Relaxed structures from a DFT study of an O vacancy near the interface of La-doped HfO2/SiO2 on Si(001)

They can include metastable forms and reference structures, such as a clean host or a free molecule. Learned potentials proposed many of the starting structures, and made any amorphous part.

A reaction's end (H6Hf29La4O127Si122), relaxed in HSE06:
288
Lattice="10.8885 0 0 0 10.8885 0 -0.2157 0.2866 38.3443" pbc="T T T"
Si 7.34 1.515 0.152
Si 6.423 6.62 0.332
Si 3.542 9.488 0.279
Si 9.243 3.981 0.46
Si 4.299 4.364 0.511
Si 1.625 7.028 0.453
Si 9.929 10.048 0.509
Si 0.673 0.963 0.621
Si 5.528 2.642 1.5
Si 5.307 8.342 1.518
Si 8.012 5.524 1.703
Si 10.872 8.227 1.66
Si 2.498 0.049 1.772
Si 8.239 0.109 1.803
Si 10.745 2.793 1.819
Si 2.765 5.536 1.843
Si 4.032 1.431 2.935
Si 6.724 4.073 3.037
Si 9.439 6.893 2.991
Si 6.718 9.612 2.958
Si 1.31 4.158 3.075
Si 4.073 6.996 3.097
Si 9.435 1.501 3.249
Si 1.253 9.55 3.168
Si 5.36 0.077 4.347
Si 2.696 2.784 4.378
Si 5.397 5.521 4.38
Si 10.804 5.538 4.385
Si 8.08 8.252 4.354
Si 10.815 0.074 4.495
Si 8.046 2.837 4.526
Si 2.663 8.247 4.492
Si 4.013 4.178 5.745
Si 1.336 1.438 5.79
Si 6.681 1.425 5.793
Si 9.466 4.201 5.799
Si 1.276 6.87 5.789
Si 6.767 6.871 5.753
Si 4.034 9.632 5.785
Si 9.421 9.594 5.775
Si 8.077 0.069 7.126
Si 5.346 2.82 7.135
Si 10.832 2.813 7.122
Si 2.648 5.509 7.125
Si 5.393 8.241 7.11
Si 10.809 8.255 7.13
Si 2.682 0.085 7.163
Si 8.118 5.551 7.161
Si 9.45 1.441 8.471
Si 4.008 1.467 8.521
Si 1.296 4.163 8.494
Si 6.736 4.168 8.491
Si 4.022 6.88 8.472
Si 9.473 6.914 8.516
Si 1.298 9.604 8.501
Si 6.736 9.605 8.491
Si -0.051 0.115 9.84
Si 5.405 0.111 9.841
Si 8.071 2.777 9.847
Si -0.044 5.542 9.843
Si 2.628 2.806 9.87
Si 5.381 5.534 9.853
Si 2.667 8.224 9.851
Si 8.098 8.265 9.857
Si 9.469 4.15 11.135
Si 4.012 4.154 11.198
Si 1.327 6.853 11.245
Si 6.753 6.894 11.218
Si 4.047 9.628 11.154
Si 9.454 9.663 11.175
Si 1.279 1.468 11.262
Si 6.708 1.455 11.284
Si 8.112 5.451 12.503
Si -0.07 8.29 12.481
Si 5.406 8.312 12.538
Si 2.72 10.977 12.532
Si 8.14 0.119 12.605
Si 5.278 2.808 12.645
Si 10.772 2.866 12.593
Si 2.687 5.443 12.621
Si 9.506 6.84 13.769
Si 1.302 9.657 13.817
Si 6.713 4.172 13.925
Si 4.068 6.907 13.853
Si 9.425 1.542 14.007
Si 6.78 9.646 13.953
Si 3.917 1.431 14.087
Si 1.307 4.076 14.053
Si 0.321 0.48 15.062
Si 0.256 5.859 15.15
Si 7.971 7.96 15.093
Si 2.484 8.087 15.083
Si 5.658 5.833 15.2
Si 5.628 0.327 15.299
Si 1.989 2.179 15.394
Si 7.783 2.653 15.37
O 1.372 6.984 15.542
O 6.83 6.916 15.633
O 6.704 1.475 15.768
O 8.921 8.442 16.347
H 5.057 5.289 16.443
O 3.155 8.66 16.447
H -0.065 10.864 16.397
O 10.561 5.435 16.61
O 8.235 3.438 16.731
O 5.044 10.513 16.652
O 2.016 2.35 17.062
Si 3.799 9.794 17.381
O 2.671 10.857 17.76
Si 8.904 8.332 17.946
Si 10.549 5.658 18.187
Si 1.888 1.274 18.302
Si 8.15 3.943 18.277
O 7.252 5.289 18.435
O 7.407 7.944 18.378
O 9.407 9.729 18.549
O 0.337 0.823 18.575
O 9.892 7.134 18.559
O 4.337 9.095 18.726
O 9.643 4.445 18.76
O 1.123 5.666 18.891
O 7.568 2.713 19.124
O 5.242 6.689 19.239
Si 6.869 6.652 19.226
Si 10.316 10.713 19.468
O 2.483 1.77 19.712
Si 4.328 7.894 19.807
O 2.845 7.276 20.128
Si 2.061 5.853 20.202
O 0.397 9.628 20.258
O 6.242 0.91 20.354
O 3.186 4.733 20.355
O 9.441 0.604 20.541
Si 6.752 2.546 20.551
O 5.198 3.139 20.642
O 7.472 6.876 20.701
H 7.22 4.099 20.889
O 3.001 10.022 20.866
O 5.189 8.549 21.049
O 0.59 3.125 21.343
H 9.578 4.89 21.254
Hf 4.932 10.68 21.262
Si 4.299 4.2 21.424
O 0.953 5.733 21.455
La 9.974 7.606 21.463
Si 1.536 9.834 21.455
Hf 2.158 1.971 21.67
O 8.431 9.233 21.695
Si -0.034 4.448 21.916
O 7.589 2.193 21.978
Hf 8.363 0.322 22.178
O 5.167 5.339 22.187
O 1.152 0.314 22.267
O 1.217 8.553 22.347
O 3.943 1.032 22.402
Hf 6.852 8.185 22.356
O 3.379 3.471 22.56
O 6.27 10.356 22.768
La 7.615 4.356 23.065
O 8.009 6.72 23.101
O 10.36 4.272 23.437
O 9.657 0.478 23.595
O 2.769 6.747 23.564
O 10.299 7.539 23.735
O 5.349 8.001 23.806
Hf 4.575 6.235 23.919
O 1.877 2.042 23.992
O 5.708 2.795 24.176
Hf 3.935 1.881 24.254
Hf 1.292 7.804 24.327
O 7.604 8.983 24.406
Hf 0.495 0.742 24.578
O 6.34 5.292 24.732
O 1.4 9.841 24.894
Hf 8.733 7.443 24.986
O 4.112 10.873 24.993
Hf 5.86 9.772 25.078
O 0.906 5.917 25.263
Hf 10.72 4.239 25.499
O 9.05 5.456 25.566
O 10.314 2.153 25.684
O 4.178 5.659 25.851
Hf 5.843 3.784 25.963
O 4.118 2.675 26.233
O 2.286 7.862 26.218
O 9.855 8.418 26.319
O 4.821 8.67 26.437
O 7.646 3.145 26.491
Hf 2.785 9.832 26.508
O 6.591 10.916 26.543
O 1.819 0.808 26.683
O 1.502 3.958 26.793
Hf 2.311 5.883 26.755
O 7.457 7.31 26.855
Hf 5.403 6.909 27.326
Hf 9.127 1.981 27.432
O 9.904 4.075 27.469
Hf 8.259 5.371 27.517
O 6.243 5.054 27.553
O 9.634 10.909 27.722
Hf 3.106 1.923 27.829
O 4.015 10.849 27.927
Hf 8.963 8.697 28.029
O 3.767 6.04 28.25
Hf 6.105 0.316 28.449
O 1.061 6.116 28.358
O 1.705 9.514 28.392
O 9.222 6.715 28.701
O 10.704 2.126 28.768
Hf 0.644 4.048 28.793
O 7.553 1.752 28.883
O 4.983 2.091 29.016
O 7.363 9.596 28.971
O 2.478 3.364 29.134
Hf 0.302 11.02 29.114
O 5.73 7.292 29.26
O 8.09 4.545 29.408
O 10.323 9.13 29.474
O 2.215 0.898 29.552
Hf 1.136 7.712 29.685
O 3.178 8.011 29.862
Hf 3.216 10.027 29.947
Hf 6.664 3.279 30.088
O 5.225 10.212 30.11
Hf 4.121 6.181 30.204
O 5.08 4.428 30.472
O -0.067 4.629 30.639
Hf 6.451 8.654 30.626
O 2.167 5.754 30.804
Hf 9.069 5.884 30.771
O 8.095 7.63 30.846
O 10.706 7.124 30.999
O -0.139 0.531 31.122
La 3.556 2.347 31.123
O 1.451 9.247 31.184
O 6.077 2.014 31.614
O 1.164 2.89 31.721
O 5.119 7.423 31.722
O 7.813 4.293 31.814
Si 1.322 4.668 31.779
O 3.316 10.897 31.829
La 9.771 8.933 31.982
Si 0.015 1.785 32.137
O 9.421 2.374 32.243
O 2.922 4.289 32.529
O 7.254 9.592 32.453
O 9.256 6.566 32.912
Si 8.454 3.409 33.016
Hf 2.272 9.704 33.042
O 0.642 5.231 33.124
Si 6.014 1.967 33.239
Si 4.629 7.436 33.286
O 3.107 7.949 33.323
O 0.474 1.318 33.642
O 4.806 3.033 33.583
O 4.771 5.862 33.716
O 5.766 0.459 33.767
Si 3.961 4.445 33.758
Si 10.13 5.614 33.848
O 7.367 2.561 33.859
O 0.285 9.721 33.858
Si 6.476 9.864 33.86
O 9.293 4.243 34.093
O 5.506 8.56 34.069
O 3.032 10.678 34.602
Si 0.021 11.082 34.748
O 9.403 0.519 35.243
O 3.256 4.44 35.179
O 7.368 9.899 35.224
O 10.499 6.178 35.311
Si 2.596 0.414 35.998
O 2.736 2.028 36.028
O 0.975 11.025 36.052
Si 8.231 10.825 36.239
Si 2.506 3.59 36.313
O 0.966 4.09 36.338
Si 0.088 5.423 36.654
O 7.249 0.992 37.031
O 3.44 10.638 37.226
H 6.843 7.426 37.439
O 9.032 9.978 37.373
O 9.691 4.985 37.51
O 0.929 6.513 37.476
H 0.811 1.793 37.646
O 3.184 3.946 37.712
O 8.013 3.133 38.209
O 5.099 5.768 38.211
O 2.408 8.48 38.236

A reaction's end (H4Hf29La4O127Si122), relaxed in HSE06:
286
Lattice="10.8885 0 0 0 10.8885 0 -0.2157 0.2866 38.3443" pbc="T T T"
Si 7.342 1.498 0.166
Si 6.426 6.604 0.345
Si 3.547 9.469 0.301
Si 9.242 3.965 0.475
Si 4.3 4.349 0.526
Si 1.632 7.011 0.474
Si 9.933 10.03 0.525
Si 0.674 0.945 0.634
Si 5.528 2.622 1.508
Si 5.309 8.322 1.534
Si 8.01 5.505 1.717
Si 10.873 8.207 1.674
Si 2.496 0.03 1.787
Si 8.24 0.09 1.815
Si 10.746 2.774 1.831
Si 2.769 5.519 1.863
Si 4.032 1.412 2.944
Si 6.722 4.052 3.047
Si 9.439 6.873 3.001
Si 6.72 9.593 2.969
Si 1.31 4.138 3.086
Si 4.076 6.978 3.114
Si 1.252 9.53 3.181
Si 9.435 1.482 3.26
Si 5.358 0.055 4.355
Si 2.694 2.761 4.386
Si 5.395 5.497 4.391
Si 10.802 5.516 4.393
Si 8.078 8.23 4.363
Si 10.811 0.053 4.505
Si 8.043 2.815 4.534
Si 2.661 8.226 4.503
Si 1.333 1.415 5.797
Si 6.678 1.401 5.798
Si 4.01 4.155 5.753
Si 9.462 4.178 5.804
Si 1.272 6.847 5.795
Si 6.765 6.847 5.76
Si 4.032 9.61 5.792
Si 9.418 9.571 5.782
Si 5.341 2.794 7.14
Si 10.826 2.79 7.126
Si 2.642 5.484 7.13
Si 5.388 8.215 7.115
Si 10.804 8.23 7.135
Si 8.071 10.933 7.13
Si 2.679 0.06 7.168
Si 8.113 5.524 7.165
Si 4.004 1.441 8.524
Si 9.444 1.415 8.471
Si 1.29 4.137 8.498
Si 6.731 4.14 8.493
Si 4.015 6.855 8.474
Si 9.467 6.887 8.517
Si 1.294 9.578 8.503
Si 6.731 9.578 8.494
Si -0.056 0.09 9.837
Si 5.396 0.08 9.842
Si 8.065 2.747 9.848
Si -0.052 5.517 9.844
Si 5.371 5.505 9.85
Si 2.62 2.778 9.87
Si 2.657 8.196 9.854
Si 8.091 8.236 9.857
Si 9.463 4.12 11.131
Si 4.002 4.126 11.195
Si 1.315 6.828 11.249
Si 6.74 6.864 11.212
Si 4.037 9.599 11.157
Si 9.451 9.633 11.166
Si 1.274 1.437 11.26
Si 6.701 1.422 11.283
Si 8.101 5.421 12.49
Si 5.391 8.276 12.536
Si 10.81 8.27 12.486
Si 2.709 10.946 12.536
Si 5.264 2.774 12.636
Si 10.77 2.837 12.587
Si 2.672 5.413 12.617
Si 8.134 10.966 12.594
Si 9.484 6.816 13.754
Si 1.298 9.629 13.833
Si 6.7 4.139 13.905
Si 4.048 6.875 13.852
Si 6.772 9.605 13.942
Si 9.429 1.497 13.985
Si 3.907 1.403 14.086
Si 1.298 4.046 14.053
Si 0.32 0.458 15.074
Si 0.233 5.835 15.125
Si 7.933 7.906 15.092
Si 2.473 8.051 15.102
Si 5.627 5.781 15.188
Si 5.622 0.288 15.28
Si 7.78 2.602 15.318
Si 1.991 2.159 15.409
O 1.35 6.953 15.545
O 6.783 6.874 15.638
O 6.7 1.437 15.749
H 5.019 5.219 16.42
O 8.857 8.357 16.365
H -0.082 10.841 16.403
O 3.15 8.61 16.474
O 10.487 5.415 16.562
O 5.053 10.457 16.631
O 8.258 3.381 16.676
O 2.044 2.337 17.074
Si 3.804 9.765 17.378
O 2.688 10.843 17.742
Si 8.927 8.299 17.962
Si 10.552 5.627 18.142
Si 8.16 3.959 18.18
Si 1.921 1.258 18.317
O 7.256 5.298 18.298
O 9.453 9.729 18.439
O 9.923 7.104 18.547
O 7.466 7.951 18.546
O 0.371 0.814 18.583
O 9.629 4.424 18.722
O 1.152 5.586 18.757
O 4.344 9.107 18.752
O 7.514 2.813 19.094
O 5.238 6.667 19.134
Si 6.857 6.586 19.201
Si 10.321 10.684 19.421
O 2.536 1.722 19.731
Si 4.31 7.831 19.765
O 5.727 1.001 19.914
O 2.84 7.195 20.032
Si 2.028 5.78 20.112
O 3.176 4.642 20.208
O 0.351 9.592 20.24
Si 6.571 2.304 20.294
O 9.373 0.581 20.428
O 5.603 3.585 20.689
O 7.384 6.556 20.729
O 2.915 9.858 20.857
O 5.161 8.472 21.019
Hf 4.763 10.614 21.092
O 0.535 3.167 21.299
Si 4.285 4.304 21.337
O 0.958 5.717 21.347
La 9.993 7.463 21.503
Si 1.447 9.818 21.462
O 7.479 2.134 21.631
O 8.488 9.195 21.644
Hf 2.079 2.056 21.673
Si 10.638 4.46 21.903
Hf 8.382 0.303 22.113
O 4.955 5.577 22.069
O 1.112 0.344 22.194
O 3.904 0.939 22.34
Hf 6.82 8.316 22.346
O 3.506 3.421 22.435
O 1.096 8.595 22.415
O 6.346 10.417 22.367
La 7.36 4.628 22.476
O 7.894 6.804 23.126
O 9.645 0.557 23.548
O 10.632 4.159 23.524
O 2.688 6.855 23.63
O 10.24 7.491 23.769
O 5.326 8.121 23.832
O 1.941 2.025 23.927
Hf 4.506 6.367 23.909
O 5.794 2.52 24.095
Hf 3.992 1.765 24.204
O 7.568 9.11 24.335
O 6.216 5.126 24.419
Hf 1.199 7.879 24.409
Hf 0.478 0.817 24.536
O 1.366 9.928 24.939
Hf 8.669 7.502 24.988
O 4.181 10.81 25.019
Hf 5.871 9.724 25.28
O 0.85 6.006 25.358
Hf 10.695 4.303 25.493
O 9.015 5.527 25.604
O 10.391 2.154 25.741
Hf 6.009 3.657 25.764
O 4.181 5.87 25.841
O 4.22 2.691 26.183
O 2.231 7.935 26.279
O 9.831 8.49 26.275
O 7.713 2.969 26.399
O 4.796 8.663 26.565
Hf 2.773 9.879 26.566
O 1.926 0.879 26.705
O 6.675 10.867 26.676
O 1.509 4.017 26.798
Hf 2.313 5.937 26.768
O 7.421 7.412 26.825
O 6.324 5.048 27.322
Hf 9.169 1.986 27.441
Hf 5.392 6.859 27.351
O 9.871 4.095 27.524
Hf 8.302 5.466 27.551
Hf 3.21 1.972 27.826
O 9.678 10.916 27.765
Hf 9 8.805 28.026
O 4.073 10.879 27.959
O 3.791 5.962 28.279
O 1.077 6.147 28.387
O 1.721 9.566 28.425
Hf 6.15 0.337 28.555
O 9.228 6.82 28.706
O -0.139 2.144 28.801
Hf 0.679 4.059 28.783
O 7.604 1.79 28.945
O 5.034 2.11 29.07
O 2.514 3.376 29.14
O 7.413 9.609 29.068
Hf 0.348 11.064 29.177
O 5.768 7.228 29.299
O 8.021 4.654 29.432
O 10.35 9.166 29.508
O 2.27 0.92 29.58
Hf 1.144 7.735 29.705
O 3.2 8.01 29.828
Hf 3.241 10.034 29.98
Hf 6.698 3.295 30.143
Hf 4.122 6.169 30.232
O 5.249 10.199 30.162
O 5.098 4.428 30.512
O -0.05 4.635 30.645
Hf 6.459 8.616 30.654
O 2.17 5.775 30.833
Hf 9.088 5.893 30.814
O 8.1 7.612 30.919
O -0.173 7.144 31.026
La 3.574 2.356 31.146
O -0.094 0.537 31.179
O 1.497 9.252 31.2
O 6.092 2.016 31.659
O 1.177 2.902 31.757
O 7.859 4.269 31.841
Si 1.33 4.677 31.795
O 5.101 7.419 31.757
O 3.339 10.902 31.865
La 9.768 8.95 32.002
Si 0.047 1.792 32.194
O 9.44 2.345 32.309
O 2.943 4.305 32.541
O 7.259 9.585 32.48
O 9.269 6.552 32.942
Si 8.476 3.394 33.064
O 0.652 5.227 33.146
Hf 2.288 9.708 33.069
Si 6.021 1.968 33.281
Si 4.625 7.434 33.324
O 3.103 7.947 33.367
O 4.811 3.033 33.623
O 0.513 1.327 33.697
O 5.78 0.458 33.808
Si 3.964 4.447 33.785
O 4.777 5.863 33.765
O 7.371 2.568 33.906
Si 10.146 5.607 33.878
O 0.295 9.727 33.874
Si 6.482 9.858 33.884
O 9.313 4.235 34.135
O 5.507 8.56 34.099
O 3.051 10.672 34.633
Si 0.039 11.078 34.781
O 3.236 4.431 35.196
O 7.386 9.885 35.242
O 9.419 0.516 35.273
O 10.515 6.175 35.338
Si 2.61 0.4 36.028
O 2.741 2.014 36.061
O 0.99 10.998 36.086
Si 2.501 3.577 36.333
Si 8.243 10.812 36.257
O 0.956 4.066 36.364
Si 0.09 5.407 36.678
O 7.255 0.975 37.047
O 3.458 10.625 37.254
O 9.039 9.96 37.389
O 9.687 4.978 37.529
O 0.938 6.487 37.504
H 6.846 7.412 37.453
H 0.808 1.778 37.661
O 3.179 3.941 37.73
O 8.014 3.117 38.224
O 5.101 5.752 38.225
O 2.411 8.463 38.253

A reaction's end (H6Hf29La4O127Si122), relaxed in r2SCAN:
288
Lattice="10.8885 0 0 0 10.8885 0 -0.2157 0.2866 38.3443" pbc="T T T"
Si 7.338 1.513 0.13
Si 6.421 6.617 0.311
Si 3.546 9.494 0.263
Si 9.244 3.983 0.446
Si 1.631 7.026 0.432
Si 4.289 4.363 0.49
Si 9.934 10.051 0.476
Si 0.678 0.973 0.587
Si 5.521 2.642 1.481
Si 5.312 8.344 1.501
Si 10.869 8.224 1.634
Si 8.008 5.523 1.688
Si 2.495 0.053 1.753
Si 8.242 0.106 1.78
Si 10.751 2.795 1.801
Si 2.765 5.538 1.831
Si 4.03 1.432 2.923
Si 6.723 9.613 2.945
Si 6.72 4.073 3.023
Si 9.438 6.893 2.975
Si 1.31 4.16 3.064
Si 4.075 6.997 3.085
Si 1.251 9.549 3.149
Si 9.437 1.5 3.231
Si 5.361 0.076 4.337
Si 8.081 8.252 4.346
Si 2.695 2.785 4.371
Si 5.396 5.52 4.374
Si 10.802 5.539 4.376
Si 10.813 0.072 4.484
Si 8.047 2.835 4.512
Si 2.663 8.248 4.479
Si 4.012 4.178 5.743
Si 6.767 6.871 5.749
Si 1.334 1.436 5.784
Si 6.681 1.424 5.786
Si 9.464 4.2 5.792
Si 1.276 6.871 5.782
Si 4.034 9.632 5.778
Si 9.422 9.593 5.772
Si 8.076 0.068 7.126
Si 5.346 2.818 7.135
Si 10.83 2.812 7.121
Si 2.646 5.509 7.125
Si 5.392 8.24 7.109
Si 10.809 8.254 7.131
Si 2.681 0.084 7.161
Si 8.117 5.548 7.161
Si 9.448 1.44 8.474
Si 4.008 1.464 8.524
Si 1.294 4.161 8.498
Si 6.735 4.167 8.495
Si 4.021 6.88 8.475
Si 9.472 6.911 8.52
Si 1.297 9.604 8.505
Si 6.735 9.604 8.495
Si -0.053 0.114 9.848
Si 5.402 0.108 9.851
Si 2.628 2.804 9.877
Si 8.07 2.775 9.855
Si -0.046 5.539 9.853
Si 5.378 5.532 9.861
Si 2.666 8.223 9.86
Si 8.097 8.263 9.865
Si 9.467 4.147 11.149
Si 4.01 4.152 11.21
Si 6.75 6.893 11.229
Si 4.045 9.625 11.17
Si 9.453 9.66 11.188
Si 1.279 1.466 11.272
Si 6.707 1.452 11.296
Si 1.326 6.852 11.257
Si 8.109 5.45 12.518
Si -0.069 8.29 12.5
Si 8.136 0.114 12.622
Si 10.771 2.861 12.609
Si 2.684 5.441 12.639
Si 5.403 8.307 12.559
Si 2.716 10.974 12.551
Si 5.278 2.807 12.66
Si 9.503 6.84 13.784
Si 1.304 9.652 13.846
Si 6.713 4.17 13.945
Si 4.068 6.9 13.878
Si 9.427 1.533 14.027
Si 6.776 9.643 13.978
Si 3.914 1.432 14.107
Si 1.301 4.075 14.077
Si 0.317 0.469 15.097
Si 7.973 7.959 15.117
Si 2.486 8.079 15.113
Si 5.66 5.828 15.23
Si 0.245 5.858 15.172
Si 5.623 0.329 15.323
Si 1.984 2.178 15.421
Si 7.788 2.65 15.387
O 1.365 6.981 15.579
O 6.836 6.91 15.67
O 6.704 1.476 15.796
O 8.93 8.447 16.367
H -0.069 10.85 16.431
H 5.059 5.282 16.472
O 3.166 8.639 16.482
O 10.534 5.441 16.63
O 8.248 3.435 16.747
O 5.034 10.526 16.681
O 2.014 2.355 17.09
Si 3.792 9.795 17.407
O 2.639 10.841 17.773
Si 8.893 8.343 17.969
Si 10.538 5.662 18.209
Si 1.879 1.272 18.325
Si 8.149 3.938 18.295
O 7.242 5.281 18.437
O 7.39 7.947 18.384
O 0.321 0.846 18.608
O 9.882 7.142 18.587
O 9.386 9.742 18.578
O 9.638 4.447 18.791
O 4.342 9.112 18.759
O 1.116 5.668 18.905
O 7.574 2.701 19.139
Si 6.854 6.646 19.227
O 5.225 6.684 19.241
Si 10.303 10.725 19.496
O 2.5 1.761 19.728
Si 4.319 7.892 19.824
O 2.831 7.283 20.142
Si 2.059 5.852 20.217
O 0.394 9.634 20.269
O 6.237 0.9 20.357
O 3.191 4.734 20.353
O 9.436 0.613 20.582
Si 6.757 2.536 20.57
O 5.203 3.139 20.649
O 7.461 6.863 20.703
H 7.239 4.077 20.918
O 2.995 10.021 20.879
O 5.18 8.532 21.073
O 0.588 3.119 21.32
H 9.576 4.891 21.272
Hf 4.93 10.671 21.268
Si 4.303 4.203 21.429
La 9.971 7.592 21.448
O 0.96 5.724 21.477
Si 1.53 9.835 21.472
Hf 2.159 1.973 21.68
O 8.416 9.223 21.689
Si -0.033 4.437 21.918
O 7.577 2.166 22.008
Hf 8.358 0.303 22.217
O 5.176 5.346 22.186
O 1.151 0.317 22.289
O 3.951 1.041 22.401
Hf 6.845 8.164 22.357
O 1.211 8.548 22.358
O 3.375 3.482 22.569
O 6.255 10.351 22.79
La 7.638 4.331 23.11
O 8.005 6.707 23.103
O 10.368 4.237 23.441
O 2.775 6.745 23.548
O 9.662 0.448 23.627
O 10.304 7.495 23.733
O 5.355 7.989 23.827
Hf 4.578 6.221 23.921
O 1.876 2.053 24.008
O 5.705 2.818 24.173
Hf 3.937 1.886 24.253
Hf 1.293 7.784 24.329
O 7.619 8.987 24.404
Hf 0.51 0.731 24.599
O 6.354 5.311 24.763
O 1.411 9.82 24.892
Hf 8.733 7.433 24.983
O 4.107 10.873 24.984
Hf 5.861 9.775 25.065
O 0.926 5.883 25.254
Hf 10.73 4.215 25.497
O 9.057 5.439 25.553
O 10.307 2.142 25.684
O 4.174 5.616 25.847
Hf 5.828 3.791 25.977
O 4.11 2.666 26.231
O 2.298 7.835 26.223
O 9.878 8.399 26.309
O 4.82 8.675 26.442
O 7.639 3.143 26.482
Hf 2.787 9.813 26.503
O 6.594 10.934 26.521
O 1.786 0.801 26.672
O 1.518 3.911 26.801
Hf 2.314 5.853 26.76
O 7.458 7.309 26.846
Hf 5.405 6.907 27.317
Hf 9.116 1.973 27.423
O 9.907 4.069 27.461
Hf 8.262 5.366 27.509
O 6.246 5.047 27.576
O 9.629 10.898 27.696
Hf 3.067 1.94 27.811
O 4.002 10.864 27.908
Hf 8.962 8.696 28.01
O 3.772 6.019 28.248
O 1.049 6.1 28.35
Hf 6.092 0.329 28.426
O 1.696 9.508 28.368
O 9.224 6.712 28.692
O 10.69 2.118 28.771
Hf 0.626 4.041 28.803
O 7.552 1.746 28.874
O 7.358 9.603 28.944
O 4.981 2.111 28.996
O 2.47 3.377 29.146
Hf 0.298 11.011 29.093
O 5.729 7.299 29.243
O 8.108 4.531 29.399
O 2.204 0.898 29.539
O 10.315 9.126 29.461
Hf 1.133 7.703 29.671
O 3.181 8.015 29.826
Hf 3.212 10.027 29.93
Hf 6.664 3.28 30.07
O 5.219 10.231 30.095
Hf 4.118 6.183 30.2
O 5.087 4.439 30.473
O -0.076 4.633 30.643
Hf 6.447 8.668 30.602
O 2.157 5.784 30.794
Hf 9.059 5.885 30.768
O 8.084 7.631 30.829
O 10.701 7.127 30.995
O -0.134 0.521 31.108
La 3.564 2.337 31.115
O 1.452 9.24 31.166
O 6.092 2.009 31.6
O 1.166 2.894 31.706
O 5.114 7.44 31.703
O 7.808 4.299 31.812
Si 1.327 4.679 31.773
O 3.32 10.886 31.821
La 9.761 8.949 31.97
Si 0.019 1.783 32.119
O 9.419 2.368 32.219
O 7.234 9.604 32.426
O 2.93 4.305 32.503
O 9.244 6.558 32.902
Si 8.46 3.405 33.004
Hf 2.267 9.691 33.026
O 0.654 5.243 33.123
Si 6.019 1.97 33.227
Si 4.624 7.44 33.268
O 3.091 7.929 33.305
O 0.486 1.323 33.628
O 4.81 3.039 33.568
Si 3.966 4.455 33.739
O 4.787 5.866 33.697
O 5.749 0.466 33.762
Si 10.132 5.614 33.838
O 0.286 9.72 33.849
Si 6.462 9.871 33.84
O 7.375 2.554 33.854
O 9.312 4.23 34.082
O 5.49 8.57 34.058
O 3.04 10.662 34.585
Si 0.025 11.089 34.734
O 9.404 0.538 35.221
O 3.248 4.456 35.157
O 7.374 9.901 35.193
O 10.491 6.189 35.3
Si 2.605 0.414 35.977
O 2.747 2.031 35.988
O 0.98 11.027 36.039
Si 8.232 10.831 36.21
Si 2.499 3.591 36.284
O 0.951 4.079 36.302
Si 0.089 5.421 36.634
O 7.244 0.994 37.003
O 3.452 10.648 37.21
O 9.036 9.976 37.339
H 6.846 7.422 37.419
O 9.69 4.995 37.497
O 0.955 6.498 37.452
H 0.826 1.816 37.619
O 3.166 3.95 37.691
O 8.02 3.129 38.186
O 5.092 5.767 38.183
O 2.408 8.486 38.211
